Relaxed surfaces of ZnNiGe6Cu16 (Pm)

Miller indices refer to the conventional cell with roughly a = 15.9 Å, b = 4.2 Å, c = 4.5 Å, beta = 90.1°. A slab's termination, or an adsorbate's site, needn't be the most stable one. Unless it was free, the lattice is the bulk crystal's, which may come from another functional.

A (001) slab (48 Cu, 18 Ge, 3 Ni and 3 Zn atoms), relaxed in r2SCAN with the first 24 atoms held:
72
Lattice="4.1569 0 0 0 15.8074 0 0 0 26.2729" pbc="T T F"
Cu 0 1.339 11.625
Cu 0 6.584 11.6
Ge 0 3.96 11.665
Ge 0 9.203 11.66
Zn 0 11.874 11.685
Ge 0 14.557 11.676
Ni 2.078 10.539 12.262
Cu 2.078 0.011 12.418
Cu 2.078 2.665 12.402
Cu 2.078 5.281 12.392
Cu 2.078 7.924 12.369
Cu 2.078 13.219 12.408
Cu 0 0.035 13.89
Cu 0 2.648 13.887
Cu 0 5.277 13.871
Cu 0 7.876 13.852
Cu 0 10.506 13.853
Cu 0 13.195 13.912
Ge 2.078 11.778 14.494
Ge 2.078 1.343 14.616
Ge 2.078 6.594 14.599
Cu 2.078 9.208 14.592
Cu 2.078 3.975 14.66
Cu 2.078 14.502 14.673
Ge 0 3.948 7.141
Ge 0 14.609 7.119
Cu 0 6.574 7.226
Ge 0 9.214 7.195
Zn 0 11.843 7.159
Cu 0 1.366 7.258
Cu 2.078 13.198 7.729
Cu 2.078 2.689 7.846
Cu 2.078 5.267 7.815
Cu 2.078 7.934 7.808
Ni 2.078 10.499 7.817
Cu 2.078 15.786 7.846
Cu 0 0.008 9.393
Cu 0 2.67 9.4
Cu 0 5.25 9.366
Cu 0 7.889 9.375
Cu 0 10.506 9.392
Cu 0 13.219 9.358
Ge 2.078 11.815 9.911
Ge 2.078 1.333 10.049
Ge 2.078 6.579 10.037
Cu 2.078 3.976 10.104
Cu 2.078 9.198 10.063
Cu 2.078 14.471 10.086
Cu 0 6.592 16.15
Cu 0 1.348 16.179
Ge 0 3.963 16.227
Ge 0 9.24 16.236
Ge 0 14.578 16.231
Zn 0 11.906 16.252
Cu 2.078 7.9 16.843
Ni 2.078 10.588 16.753
Cu 2.078 0.06 16.914
Cu 2.078 2.649 16.903
Cu 2.078 5.3 16.89
Cu 2.078 13.224 16.908
Cu 0 5.318 18.433
Cu 0 7.883 18.413
Cu 0 10.564 18.43
Cu 0 0.067 18.465
Cu 0 2.637 18.456
Cu 0 13.199 18.503
Cu 2.078 9.233 18.928
Cu 2.078 3.987 19.035
Ge 2.078 11.815 19.003
Cu 2.078 14.539 19.043
Ge 2.078 6.616 19.109
Ge 2.078 1.367 19.152

A (010) slab (48 Cu, 18 Ge, 3 Ni and 3 Zn atoms), relaxed in r2SCAN with the first 24 atoms held:
72
Lattice="4.5296 0 0 -0.0233 15.8074 0 0 0 24.5323" pbc="T T F"
Ge 3.078 1.262 11.227
Cu 0.782 2.627 11.227
Zn 3.083 3.945 11.227
Cu 0.719 5.316 11.227
Ge 3.054 6.616 11.227
Cu 0.715 7.945 11.227
Cu 2.99 9.235 11.227
Cu 0.73 10.545 11.227
Ge 3.051 11.859 11.227
Cu 0.741 13.174 11.227
Cu 3.007 14.479 11.227
Cu 0.741 15.787 11.227
Cu 3.822 0.001 13.305
Cu 1.546 1.321 13.305
Cu 3.807 2.6 13.305
Ge 1.362 4.044 13.305
Ni 3.658 5.281 13.305
Cu 1.456 6.615 13.305
Cu 3.761 7.896 13.305
Ge 1.46 9.229 13.305
Cu 3.78 10.539 13.305
Cu 1.516 11.848 13.305
Cu 3.786 13.155 13.305
Ge 1.469 14.48 13.305
Ge 3.057 1.244 6.916
Zn 3.033 3.955 6.902
Ge 3.039 11.869 6.926
Cu 0.765 2.639 7.049
Ge 3.014 6.659 7.003
Cu 0.774 0.03 7.068
Cu 0.725 5.31 7.052
Cu 0.725 7.906 7.069
Cu 3.021 9.26 7.072
Cu 0.747 10.568 7.067
Cu 0.754 13.152 7.07
Cu 3.037 14.47 7.076
Cu 3.804 0.043 9.147
Cu 1.565 1.351 9.132
Cu 3.786 2.61 9.123
Ge 1.38 4.04 9.104
Ge 1.454 9.229 9.101
Cu 3.775 10.569 9.139
Cu 3.777 13.137 9.143
Ge 1.458 14.498 9.093
Ni 3.668 5.285 9.161
Cu 1.476 6.602 9.158
Cu 3.755 7.876 9.158
Cu 1.542 11.855 9.152
Ge 3.081 1.242 15.445
Cu 0.773 2.644 15.394
Zn 3.042 3.916 15.367
Cu 0.771 5.268 15.395
Ge 3.086 6.631 15.395
Cu 0.719 7.984 15.395
Cu 2.954 9.251 15.385
Cu 0.733 10.54 15.393
Ge 3.054 11.869 15.436
Cu 0.745 13.197 15.399
Cu 2.981 14.478 15.382
Cu 0.751 15.757 15.394
Ni 3.646 5.271 17.301
Cu 1.432 6.636 17.437
Cu 1.506 1.33 17.46
Cu 3.785 2.677 17.47
Cu 3.733 7.93 17.465
Cu 3.765 10.527 17.471
Cu 1.483 11.859 17.475
Cu 3.764 13.2 17.477
Cu 3.779 15.793 17.482
Ge 1.422 4.06 17.622
Ge 1.466 9.24 17.612
Ge 1.484 14.488 17.615

A (101) slab (48 Cu, 18 Ge, 3 Ni and 3 Zn atoms), relaxed in r2SCAN with the first 34 atoms held:
72
Lattice="4.1569 0 0 0 16.45 0 0 0 28.5627" pbc="T T F"
Ge 2.078 9.239 11.325
Zn 0 14.766 11.423
Cu 0 5.249 11.727
Cu 2.078 16.259 11.747
Cu 2.078 6.738 12.104
Ge 0 12.191 12.134
Ni 2.078 13.642 12.345
Cu 0 2.738 12.449
Ge 2.078 4.196 12.787
Cu 0 9.657 12.797
Cu 0 0.199 13.2
Cu 2.078 11.157 13.168
Cu 2.078 1.666 13.572
Ge 0 7.153 13.582
Cu 2.078 8.623 13.917
Cu 0 14.048 13.883
Ge 2.078 15.448 14.149
Cu 0 4.622 14.266
Cu 2.078 6.11 14.647
Cu 0 11.52 14.607
Ge 0 2.146 15.027
Cu 2.078 13.004 14.951
Cu 0 9.027 15.34
Cu 2.078 3.564 15.394
Ge 2.078 10.493 15.678
Zn 0 16.02 15.775
Cu 2.078 1.062 16.099
Cu 0 6.503 16.079
Cu 2.078 7.992 16.457
Ge 0 13.445 16.487
Ni 2.078 14.895 16.698
Cu 0 3.992 16.802
Ge 2.078 5.45 17.14
Cu 0 10.911 17.15
Zn 0 13.408 7.129
Cu 2.078 14.7 7.526
Ge 0 10.871 7.833
Ni 2.078 12.232 8.136
Cu 0 8.38 8.582
Cu 2.078 9.82 8.802
Cu 0 15.309 8.808
Ge 0 5.891 9.229
Cu 2.078 0.189 9.265
Cu 2.078 7.33 9.552
Cu 0 12.729 9.619
Ge 2.078 14.126 9.876
Cu 0 3.463 10.01
Cu 2.078 4.884 10.259
Cu 0 10.246 10.289
Ge 0 0.982 10.359
Cu 2.078 11.684 10.625
Cu 2.078 2.274 10.953
Cu 0 7.746 11.029
Cu 2.078 12.373 17.466
Cu 0 1.454 17.765
Ge 0 8.471 17.918
Cu 2.078 2.863 18.07
Cu 2.078 9.93 18.207
Cu 0 15.323 18.253
Ge 2.078 0.18 18.456
Cu 0 5.958 18.556
Cu 2.078 7.418 18.902
Cu 0 12.787 18.957
Cu 2.078 14.19 19.156
Ge 0 3.458 19.389
Cu 2.078 4.846 19.699
Cu 0 10.369 19.697
Ge 2.078 11.777 20.01
Cu 0 7.888 20.424
Cu 2.078 9.281 20.638
Cu 0 5.48 20.968
Ge 2.078 6.791 21.322

A (10-1) slab (48 Cu, 18 Ge, 3 Ni and 3 Zn atoms), relaxed in r2SCAN with the first 26 atoms held:
72
Lattice="4.1569 0 0 0 16.4372 0 0 0 27.2134" pbc="T T F"
Cu 2.078 4.024 11.431
Cu 0 15.005 11.426
Ge 0 7.995 11.809
Cu 2.078 13.501 11.81
Cu 0 1.081 12.143
Cu 2.078 6.571 12.138
Ge 2.078 16.063 12.485
Zn 0 10.556 12.569
Ni 2.078 9.114 12.756
Cu 0 3.613 12.853
Cu 2.078 2.144 13.252
Ge 0 13.138 13.299
Cu 0 6.117 13.551
Cu 2.078 11.651 13.634
Ge 2.078 4.678 13.916
Cu 0 15.642 13.964
Cu 0 8.644 14.276
Cu 2.078 14.147 14.361
Cu 2.078 7.193 14.629
Ge 0 1.713 14.725
Cu 2.078 0.265 15.076
Cu 0 11.212 15.074
Ge 2.078 9.691 15.243
Cu 0 4.253 15.385
Cu 2.078 2.782 15.787
Cu 0 13.764 15.782
Cu 0 16.324 7.286
Cu 2.078 15.018 7.639
Ge 0 9.287 7.654
Ge 2.078 1.039 7.847
Cu 2.078 7.995 7.909
Cu 0 2.325 7.98
Zn 0 11.752 8.245
Ni 2.078 10.344 8.535
Cu 0 4.765 8.642
Ge 0 14.329 8.746
Cu 2.078 3.389 8.846
Cu 0 7.293 9.151
Cu 2.078 12.919 9.163
Ge 2.078 5.884 9.32
Cu 0 0.409 9.713
Cu 0 9.863 10.081
Cu 2.078 15.403 10.068
Cu 2.078 8.396 10.326
Ge 0 2.954 10.414
Cu 2.078 1.498 10.652
Cu 0 12.526 10.739
Ge 2.078 11.023 10.876
Cu 0 5.527 11.061
Ge 0 6.745 16.176
Cu 2.078 12.224 16.154
Cu 2.078 5.286 16.428
Cu 0 16.293 16.557
Ge 2.078 14.831 16.789
Zn 0 9.381 16.907
Ni 2.078 7.939 17.017
Cu 0 2.356 17.153
Cu 2.078 0.965 17.491
Cu 0 4.87 17.916
Ge 0 11.942 17.942
Cu 2.078 10.519 18.107
Cu 0 14.429 18.374
Ge 2.078 3.591 18.502
Cu 0 7.395 18.613
Cu 2.078 13.057 18.566
Cu 2.078 6.061 18.79
Cu 2.078 15.522 19.217
Ge 0 0.4 19.292
Cu 0 9.772 19.337
Ge 2.078 8.461 19.45
Cu 0 2.873 19.566
Cu 2.078 1.549 19.884

A (001) slab (32 Cu, 12 Ge, 2 Ni and 2 Zn atoms), relaxed in RPBE with the first 24 atoms held:
48
Lattice="4.2651 0 0 0 16.1812 0 0 0 21.9248" pbc="T T F"
Cu 0 0.033 9.408
Cu 0 2.705 9.407
Cu 0 5.397 9.392
Cu 0 8.054 9.372
Cu 0 10.742 9.362
Cu 0 13.503 9.432
Ge 2.133 12.045 10.029
Cu 2.133 9.42 10.125
Ge 2.133 1.369 10.169
Cu 2.133 4.064 10.197
Ge 2.133 6.743 10.152
Cu 2.133 14.839 10.208
Cu 0 1.374 11.743
Cu 0 6.739 11.717
Ge 0 4.056 11.766
Ge 0 9.419 11.757
Zn 0 12.155 11.798
Ge 0 14.907 11.771
Ni 2.133 10.782 12.386
Cu 2.133 2.73 12.536
Cu 2.133 5.406 12.526
Cu 2.133 8.114 12.5
Cu 2.133 13.534 12.534
Cu 2.133 0.012 12.551
Ge 0 4.042 7.127
Ge 0 9.417 7.144
Zn 0 12.124 7.131
Ge 0 14.936 7.138
Cu 0 1.392 7.228
Cu 0 6.717 7.194
Cu 2.133 2.747 7.845
Cu 2.133 5.392 7.832
Cu 2.133 8.123 7.795
Ni 2.133 10.748 7.806
Cu 2.133 13.496 7.773
Cu 2.133 16.157 7.856
Cu 0 0.049 14.107
Cu 0 2.689 14.101
Cu 0 5.426 14.089
Cu 0 8.051 14.067
Cu 0 10.785 14.052
Cu 0 13.478 14.147
Cu 2.133 9.441 14.624
Cu 2.133 4.068 14.713
Ge 2.133 12.069 14.659
Cu 2.133 14.854 14.714
Ge 2.133 1.379 14.81
Ge 2.133 6.758 14.782

A (001) slab (32 Cu, 12 Ge, 2 Ni and 2 Zn atoms), relaxed in RPBE with the first 24 atoms held:
48
Lattice="4.2651 0 0 0 16.1812 0 0 0 21.9248" pbc="T T F"
Ge 0 4.042 5.877
Cu 0 6.717 5.944
Ge 0 9.417 5.894
Zn 0 12.124 5.881
Ge 0 14.936 5.888
Cu 0 1.392 5.978
Cu 2.133 8.123 6.545
Cu 2.133 13.496 6.523
Cu 2.133 2.747 6.595
Cu 2.133 5.392 6.582
Ni 2.133 10.748 6.556
Cu 2.133 16.157 6.606
Cu 0 5.397 8.142
Cu 0 8.054 8.122
Cu 0 10.742 8.112
Cu 0 0.033 8.158
Cu 0 2.705 8.157
Cu 0 13.503 8.182
Ge 2.133 12.045 8.779
Ge 2.133 1.369 8.919
Cu 2.133 4.064 8.947
Ge 2.133 6.743 8.902
Cu 2.133 9.42 8.875
Cu 2.133 14.839 8.958
Cu 0 1.372 10.523
Cu 0 6.739 10.492
Ge 0 4.051 10.595
Ge 0 9.449 10.607
Zn 0 12.168 10.588
Ge 0 14.913 10.601
Ni 2.133 10.831 11.08
Cu 2.133 0.054 11.248
Cu 2.133 2.7 11.245
Cu 2.133 5.425 11.234
Cu 2.133 8.079 11.177
Cu 2.133 13.508 11.219
Cu 0 8.054 12.833
Cu 0 10.8 12.85
Cu 0 0.058 12.879
Cu 0 2.691 12.873
Cu 0 5.431 12.859
Cu 0 13.491 12.919
Cu 2.133 9.441 13.312
Cu 2.133 4.068 13.427
Ge 2.133 12.085 13.385
Cu 2.133 14.862 13.414
Ge 2.133 1.382 13.545
Ge 2.133 6.765 13.503

A (001) slab with H added as an adsorbate (64 Cu, 24 Ge, 1 H, 4 Ni and 4 Zn atoms), relaxed in RPBE with the first 48 atoms held:
97
Lattice="8.5302 0 0 0 16.1812 0 0 0 21.9248" pbc="T T F"
Ge 0 4.042 5.877
Ge 4.265 4.042 5.877
Cu 0 6.717 5.944
Cu 4.265 6.717 5.944
Ge 0 9.417 5.894
Ge 4.265 9.417 5.894
Zn 0 12.124 5.881
Zn 4.265 12.124 5.881
Ge 0 14.936 5.888
Ge 4.265 14.936 5.888
Cu 0 1.392 5.978
Cu 4.265 1.392 5.978
Cu 2.133 8.123 6.545
Cu 6.398 8.123 6.545
Cu 2.133 13.496 6.523
Cu 6.398 13.496 6.523
Cu 2.133 2.747 6.595
Cu 6.398 2.747 6.595
Cu 2.133 5.392 6.582
Cu 6.398 5.392 6.582
Ni 2.133 10.748 6.556
Ni 6.398 10.748 6.556
Cu 2.133 16.157 6.606
Cu 6.398 16.157 6.606
Cu 0 5.397 8.142
Cu 4.265 5.397 8.142
Cu 0 8.054 8.122
Cu 4.265 8.054 8.122
Cu 0 10.742 8.112
Cu 4.265 10.742 8.112
Cu 0 0.033 8.158
Cu 4.265 0.033 8.158
Cu 0 2.705 8.157
Cu 4.265 2.705 8.157
Cu 0 13.503 8.182
Cu 4.265 13.503 8.182
Ge 2.133 12.045 8.779
Ge 6.398 12.045 8.779
Ge 2.133 1.369 8.919
Ge 6.398 1.369 8.919
Cu 2.133 4.064 8.947
Cu 6.398 4.064 8.947
Ge 2.133 6.743 8.902
Ge 6.398 6.743 8.902
Cu 2.133 9.42 8.875
Cu 6.398 9.42 8.875
Cu 2.133 14.839 8.958
Cu 6.398 14.839 8.958
Cu 4.265 1.366 10.527
Cu 8.529 6.749 10.487
Cu 4.262 6.752 10.478
Cu 8.527 1.35 10.558
Ge 4.265 4.07 10.586
Ge 8.528 4.057 10.611
Ge -0.001 9.468 10.623
Ge 4.265 9.455 10.594
Zn 4.269 12.188 10.607
Ge 0 14.915 10.561
Ge 4.263 14.922 10.574
Zn 0.001 12.2 10.661
Ni 2.134 10.832 11.044
Ni 6.402 10.835 11.049
Cu 2.131 2.715 11.205
Cu 6.398 2.713 11.215
Cu 2.129 5.442 11.206
Cu 6.395 5.444 11.21
Cu 2.127 8.089 11.155
Cu 6.396 8.09 11.159
Cu 2.125 13.531 11.229
Cu 6.403 13.529 11.238
Cu 2.119 0.044 11.256
Cu 6.4 0.045 11.263
Cu 4.261 5.453 12.848
Cu 4.26 8.06 12.826
Cu 8.521 8.061 12.836
Cu 4.259 10.802 12.844
Cu 4.217 0.055 12.91
Cu 4.264 2.708 12.856
Cu 8.518 2.671 12.888
Cu 8.523 5.442 12.855
Cu 8.513 10.828 12.893
Cu 8.497 0.066 13
Cu 4.214 13.507 12.957
Cu 8.493 13.474 13.083
Cu 2.125 9.439 13.289
Cu 6.386 9.446 13.293
Ge 2.131 12.056 13.345
Cu 2.128 4.093 13.389
Cu 6.391 4.088 13.394
Ge 6.362 12.085 13.367
Cu 6.325 14.867 13.437
Ge 2.139 1.44 13.491
Ge 6.357 1.405 13.51
Ge 2.127 6.775 13.479
Ge 6.39 6.775 13.488
Cu 2.088 14.87 13.484
H 0.376 14.877 14.002

A (001) slab with H added as an adsorbate (64 Cu, 24 Ge, 1 H, 4 Ni and 4 Zn atoms), relaxed in RPBE with the first 48 atoms held:
97
Lattice="8.5302 0 0 0 16.1812 0 0 0 21.9248" pbc="T T F"
Ge 2.133 1.379 5.865
Ge 6.398 1.379 5.865
Ge 2.133 6.758 5.893
Ge 6.398 6.758 5.893
Cu 2.133 4.068 5.962
Cu 6.398 4.068 5.962
Ge 2.133 12.069 6.016
Ge 6.398 12.069 6.016
Cu 2.133 14.854 5.961
Cu 6.398 14.854 5.961
Cu 2.133 9.441 6.051
Cu 6.398 9.441 6.051
Cu 0 13.478 6.528
Cu 4.265 13.478 6.528
Cu 0 0.049 6.568
Cu 4.265 0.049 6.568
Cu 0 2.689 6.574
Cu 4.265 2.689 6.574
Cu 0 5.426 6.585
Cu 4.265 5.426 6.585
Cu 0 8.051 6.608
Cu 4.265 8.051 6.608
Cu 0 10.785 6.623
Cu 4.265 10.785 6.623
Cu 2.133 0.012 8.124
Cu 6.398 0.012 8.124
Cu 2.133 2.73 8.139
Cu 6.398 2.73 8.139
Cu 2.133 5.406 8.149
Cu 6.398 5.406 8.149
Cu 2.133 13.534 8.141
Cu 6.398 13.534 8.141
Cu 2.133 8.114 8.175
Cu 6.398 8.114 8.175
Ni 2.133 10.782 8.289
Ni 6.398 10.782 8.289
Cu 0 1.374 8.932
Cu 4.265 1.374 8.932
Ge 0 4.056 8.909
Ge 4.265 4.056 8.909
Ge 0 9.419 8.918
Ge 4.265 9.419 8.918
Zn 0 12.155 8.877
Zn 4.265 12.155 8.877
Ge 0 14.907 8.904
Ge 4.265 14.907 8.904
Cu 0 6.739 8.958
Cu 4.265 6.739 8.958
Cu 2.138 4.095 10.541
Cu 6.397 4.086 10.511
Cu 6.392 9.394 10.549
Cu 2.133 14.802 10.522
Cu 6.397 14.804 10.512
Ge 2.134 1.368 10.609
Ge 6.398 1.357 10.587
Ge 2.135 6.732 10.57
Ge 6.4 6.734 10.598
Cu 2.132 9.376 10.575
Ge 6.395 12.077 10.732
Ge 2.133 12.073 10.754
Cu 4.267 2.734 11.186
Cu 8.529 2.731 11.178
Cu 0.013 5.376 11.243
Cu 0.005 8.071 11.238
Cu 4.26 10.736 11.212
Cu 8.528 10.744 11.201
Cu 0 13.531 11.22
Cu 4.265 13.53 11.226
Cu 0.003 16.177 11.188
Cu 4.264 16.176 11.192
Cu 4.265 5.379 11.259
Cu 4.261 8.068 11.252
Cu 6.397 2.746 12.832
Cu 2.135 16.149 12.839
Cu 6.398 16.144 12.829
Cu 2.141 2.771 12.857
Cu 6.441 5.392 12.899
Cu 6.44 8.119 12.911
Ni 2.133 10.718 12.87
Ni 6.394 10.753 12.861
Cu 2.164 5.369 12.966
Cu 2.159 8.148 12.998
Cu 2.136 13.507 12.964
Cu 6.394 13.517 12.959
Cu 0.001 1.379 13.369
Cu 4.27 1.384 13.373
Ge 4.3 4.022 13.504
Ge 8.523 3.995 13.485
Cu 0.037 6.724 13.481
Cu 4.334 6.728 13.453
Ge 4.309 9.44 13.476
Ge 8.518 9.471 13.456
Zn 4.266 12.117 13.512
Zn 8.527 12.131 13.506
Ge 0.001 14.942 13.508
Ge 4.267 14.945 13.519
H 1.773 6.759 13.939

A (001) slab with H added as an adsorbate (64 Cu, 24 Ge, 1 H, 4 Ni and 4 Zn atoms), relaxed in RPBE with the first 48 atoms held:
97
Lattice="8.5302 0 0 0 16.1812 0 0 0 21.9248" pbc="T T F"
Ge 0 4.042 5.877
Ge 4.265 4.042 5.877
Cu 0 6.717 5.944
Cu 4.265 6.717 5.944
Ge 0 9.417 5.894
Ge 4.265 9.417 5.894
Zn 0 12.124 5.881
Zn 4.265 12.124 5.881
Ge 0 14.936 5.888
Ge 4.265 14.936 5.888
Cu 0 1.392 5.978
Cu 4.265 1.392 5.978
Cu 2.133 8.123 6.545
Cu 6.398 8.123 6.545
Cu 2.133 13.496 6.523
Cu 6.398 13.496 6.523
Cu 2.133 2.747 6.595
Cu 6.398 2.747 6.595
Cu 2.133 5.392 6.582
Cu 6.398 5.392 6.582
Ni 2.133 10.748 6.556
Ni 6.398 10.748 6.556
Cu 2.133 16.157 6.606
Cu 6.398 16.157 6.606
Cu 0 5.397 8.142
Cu 4.265 5.397 8.142
Cu 0 8.054 8.122
Cu 4.265 8.054 8.122
Cu 0 10.742 8.112
Cu 4.265 10.742 8.112
Cu 0 0.033 8.158
Cu 4.265 0.033 8.158
Cu 0 2.705 8.157
Cu 4.265 2.705 8.157
Cu 0 13.503 8.182
Cu 4.265 13.503 8.182
Ge 2.133 12.045 8.779
Ge 6.398 12.045 8.779
Ge 2.133 1.369 8.919
Ge 6.398 1.369 8.919
Cu 2.133 4.064 8.947
Cu 6.398 4.064 8.947
Ge 2.133 6.743 8.902
Ge 6.398 6.743 8.902
Cu 2.133 9.42 8.875
Cu 6.398 9.42 8.875
Cu 2.133 14.839 8.958
Cu 6.398 14.839 8.958
Cu 4.265 1.361 10.53
Cu 0 6.748 10.486
Cu 4.265 6.752 10.475
Cu 0 1.351 10.553
Ge 0 4.06 10.608
Ge 4.265 4.069 10.586
Ge 0 9.464 10.618
Ge 4.265 9.457 10.596
Zn 0 12.195 10.649
Zn 4.265 12.191 10.613
Ge 0 14.914 10.555
Ge 4.265 14.921 10.571
Ni 2.134 10.833 11.045
Ni 6.396 10.833 11.045
Cu 2.133 2.713 11.209
Cu 6.397 2.713 11.209
Cu 2.132 5.443 11.208
Cu 6.398 5.443 11.208
Cu 2.131 8.088 11.155
Cu 6.399 8.088 11.155
Cu 2.128 13.53 11.237
Cu 6.402 13.53 11.237
Cu 2.127 0.042 11.261
Cu 6.403 0.042 11.261
Cu 4.265 5.454 12.846
Cu 0 8.06 12.834
Cu 4.265 8.059 12.822
Cu 4.265 10.808 12.846
Cu 4.265 0.039 12.92
Cu 0 2.689 12.881
Cu 4.265 2.7 12.855
Cu 0 5.443 12.855
Cu 0 10.813 12.879
Cu 0 0.102 12.974
Cu 0 13.436 13.045
Cu 4.265 13.52 12.97
Cu 2.137 9.441 13.288
Cu 6.393 9.441 13.288
Cu 2.137 4.091 13.391
Cu 6.393 4.091 13.391
Ge 2.152 12.067 13.357
Ge 6.379 12.067 13.357
Ge 2.158 1.424 13.5
Ge 6.372 1.424 13.5
Ge 2.134 6.775 13.484
Ge 6.396 6.775 13.484
Cu 2.102 14.868 13.465
Cu 6.429 14.868 13.465
H 0 14.872 13.96

A (001) slab with H added as an adsorbate (64 Cu, 24 Ge, 1 H, 4 Ni and 4 Zn atoms), relaxed in RPBE with the first 48 atoms held:
97
Lattice="8.5302 0 0 0 16.1812 0 0 0 21.9248" pbc="T T F"
Ge 2.133 1.379 5.865
Ge 6.398 1.379 5.865
Ge 2.133 6.758 5.893
Ge 6.398 6.758 5.893
Cu 2.133 4.068 5.962
Cu 6.398 4.068 5.962
Ge 2.133 12.069 6.016
Ge 6.398 12.069 6.016
Cu 2.133 14.854 5.961
Cu 6.398 14.854 5.961
Cu 2.133 9.441 6.051
Cu 6.398 9.441 6.051
Cu 0 13.478 6.528
Cu 4.265 13.478 6.528
Cu 0 0.049 6.568
Cu 4.265 0.049 6.568
Cu 0 2.689 6.574
Cu 4.265 2.689 6.574
Cu 0 5.426 6.585
Cu 4.265 5.426 6.585
Cu 0 8.051 6.608
Cu 4.265 8.051 6.608
Cu 0 10.785 6.623
Cu 4.265 10.785 6.623
Cu 2.133 0.012 8.124
Cu 6.398 0.012 8.124
Cu 2.133 2.73 8.139
Cu 6.398 2.73 8.139
Cu 2.133 5.406 8.149
Cu 6.398 5.406 8.149
Cu 2.133 13.534 8.141
Cu 6.398 13.534 8.141
Cu 2.133 8.114 8.175
Cu 6.398 8.114 8.175
Ni 2.133 10.782 8.289
Ni 6.398 10.782 8.289
Cu 0 1.374 8.932
Cu 4.265 1.374 8.932
Ge 0 4.056 8.909
Ge 4.265 4.056 8.909
Ge 0 9.419 8.918
Ge 4.265 9.419 8.918
Zn 0 12.155 8.877
Zn 4.265 12.155 8.877
Ge 0 14.907 8.904
Ge 4.265 14.907 8.904
Cu 0 6.739 8.958
Cu 4.265 6.739 8.958
Cu 2.133 4.069 10.501
Cu 6.398 4.067 10.496
Cu 6.399 9.413 10.549
Cu 2.136 14.78 10.538
Cu 6.4 14.783 10.529
Ge 2.135 1.357 10.606
Ge 6.398 1.369 10.591
Ge 2.133 6.742 10.616
Ge 6.398 6.726 10.597
Cu 2.137 9.44 10.576
Ge 2.137 12.065 10.708
Ge 6.402 12.056 10.717
Cu 0 -0.001 11.187
Cu 0.003 2.738 11.194
Cu 4.265 2.739 11.195
Cu 0.002 5.364 11.227
Cu 4.264 5.365 11.229
Cu 0.002 8.076 11.213
Cu 4.264 8.077 11.217
Cu 0.009 13.507 11.248
Cu 4.269 16.177 11.193
Cu 0.014 10.736 11.253
Cu 4.264 10.736 11.258
Cu 4.265 13.507 11.253
Cu 2.134 2.758 12.845
Cu 6.398 2.761 12.845
Cu 2.138 16.131 12.847
Cu 6.4 16.164 12.833
Cu 2.132 5.384 12.871
Cu 6.396 5.38 12.873
Cu 6.391 8.104 12.872
Cu 2.132 8.172 12.889
Ni 6.414 10.715 12.878
Ni 2.155 10.801 12.974
Cu 2.149 13.522 13.013
Cu 6.416 13.541 12.983
Cu 0.002 1.395 13.373
Cu 4.267 1.393 13.375
Cu 0.002 6.725 13.414
Cu 4.258 6.726 13.417
Ge 0 4.04 13.504
Ge 4.266 4.04 13.508
Ge 4.283 9.394 13.495
Ge 8.511 9.379 13.485
Zn 4.372 12.104 13.525
Zn 8.448 12.095 13.536
Ge 4.284 14.954 13.523
Ge 8.526 14.962 13.51
H 1.944 12.046 13.976
